Relaxed structures: Si/Si0.15625Ge0.84375 on Si0.6875Ge0.3125(001)

Each layer is strained to the substrate's lattice, and an alloy is one quasirandom cell.

Bulk Si0.15625Ge0.84375, strained in its (001) plane (27 Ge and 5 Si atoms), relaxed in r2SCAN+rVV10:
32
Lattice="7.7782 0 0 0 7.7782 0 0 0 11.3875" pbc="T T T"
Ge 3.893 0.003 0.719
Si 7.773 0.008 0.724
Ge 3.894 3.885 0.719
Ge 7.773 3.881 0.723
Ge 1.916 0.006 2.125
Ge 5.861 0.032 2.147
Ge 1.943 3.884 2.147
Ge 5.835 3.857 2.172
Ge 1.958 1.94 3.587
Si 5.821 1.939 3.586
Ge 1.931 5.838 3.564
Ge 5.847 5.839 3.564
Si 3.914 1.94 4.953
Ge 7.751 1.944 5.005
Ge -0.001 5.834 5.029
Ge 3.89 5.838 4.975
Ge 3.894 0.031 6.376
Si 7.775 0.005 6.4
Ge 3.894 3.858 6.376
Si 7.775 3.884 6.4
Ge 1.923 0.007 7.795
Ge 5.857 0.003 7.8
Ge 1.918 3.881 7.8
Ge 5.861 3.886 7.806
Ge 1.933 1.941 9.245
Ge 5.845 1.941 9.245
Ge 1.936 5.837 9.24
Ge 5.842 5.837 9.24
Ge 0 1.917 10.697
Ge 3.889 1.944 10.664
Ge 3.893 5.834 10.67
Ge 7.774 5.861 10.704

A superlattice of the two layers (40 Ge and 56 Si atoms), relaxed in r2SCAN:
96
Lattice="7.7782 0 0 0 7.7782 0 0 0 33.2197" pbc="T T T"
Si 3.894 0.029 0.676
Si 7.774 0.007 0.702
Si 3.894 3.861 0.664
Si 7.774 3.882 0.7
Si 1.952 0.01 2.022
Si 5.827 0.005 2.032
Si 1.954 3.879 2.017
Si 5.825 3.885 2.027
Si 1.947 1.945 3.374
Si 5.832 1.945 3.376
Si 1.95 5.833 3.356
Si 5.829 5.833 3.367
Si 0.001 1.945 4.715
Si 3.889 1.945 4.718
Si 0.002 5.833 4.704
Si 3.887 5.833 4.712
Si 0.001 3.891 6.055
Si 3.889 3.89 6.058
Si 0.001 7.776 6.054
Si 3.889 7.777 6.058
Si 1.944 0 7.401
Si 1.944 3.889 7.401
Si 5.834 3.89 7.4
Si 5.834 7.777 7.4
Si 1.945 1.945 8.745
Si 5.834 1.945 8.745
Si 1.945 5.833 8.745
Si 5.834 5.833 8.745
Si 0.001 1.945 10.089
Si 3.889 1.946 10.091
Si 0 5.833 10.088
Si 3.889 5.832 10.089
Si 0.001 3.89 11.434
Si 3.888 3.89 11.439
Si 0.001 7.777 11.431
Si 3.888 7.777 11.432
Si 1.941 3.892 12.784
Si 5.837 3.89 12.78
Si 1.944 7.775 12.777
Si 5.834 7.777 12.773
Si 1.941 1.94 14.12
Si 5.837 1.94 14.118
Si 1.939 5.837 14.135
Si 5.839 5.838 14.123
Si 3.89 1.943 15.448
Si 7.777 1.92 15.462
Si 3.895 5.835 15.459
Si 7.771 5.858 15.483
Ge 3.894 0.005 16.84
Si 7.772 0.012 16.837
Ge 3.894 3.884 16.838
Ge 7.772 3.878 16.836
Ge 1.913 0.007 18.247
Ge 5.863 0.033 18.271
Ge 1.941 3.882 18.271
Ge 5.836 3.856 18.296
Ge 1.958 1.939 19.714
Si 5.822 1.939 19.713
Ge 1.93 5.839 19.689
Ge 5.848 5.839 19.689
Si 3.914 1.941 21.081
Ge 7.751 1.944 21.134
Ge 3.889 5.837 21.102
Ge -0.001 5.834 21.158
Ge 3.894 0.031 22.507
Si 7.775 0.005 22.531
Ge 3.894 3.858 22.507
Si 7.775 3.884 22.53
Ge 1.921 0.008 23.928
Ge 5.858 0.004 23.933
Ge 1.917 3.881 23.933
Ge 5.862 3.885 23.939
Ge 1.931 1.941 25.382
Ge 5.847 1.941 25.381
Ge 1.935 5.838 25.375
Ge 5.843 5.838 25.375
Ge 0 1.917 26.84
Ge 3.889 1.944 26.799
Ge 3.893 5.834 26.804
Ge 7.774 5.862 26.845
Ge 3.893 0.004 28.242
Ge 3.894 3.886 28.243
Si 7.773 0.008 28.256
Ge 7.773 3.882 28.256
Ge 1.92 0.006 29.655
Ge 5.856 0.033 29.678
Ge 1.948 3.884 29.679
Ge 5.829 3.857 29.704
Ge 1.968 1.939 31.121
Si 5.81 1.939 31.12
Ge 1.94 5.84 31.097
Ge 5.838 5.84 31.096
Si 3.915 1.937 32.51
Ge 7.75 1.944 32.521
Ge 3.89 5.84 32.533
Ge 7.777 5.834 32.548
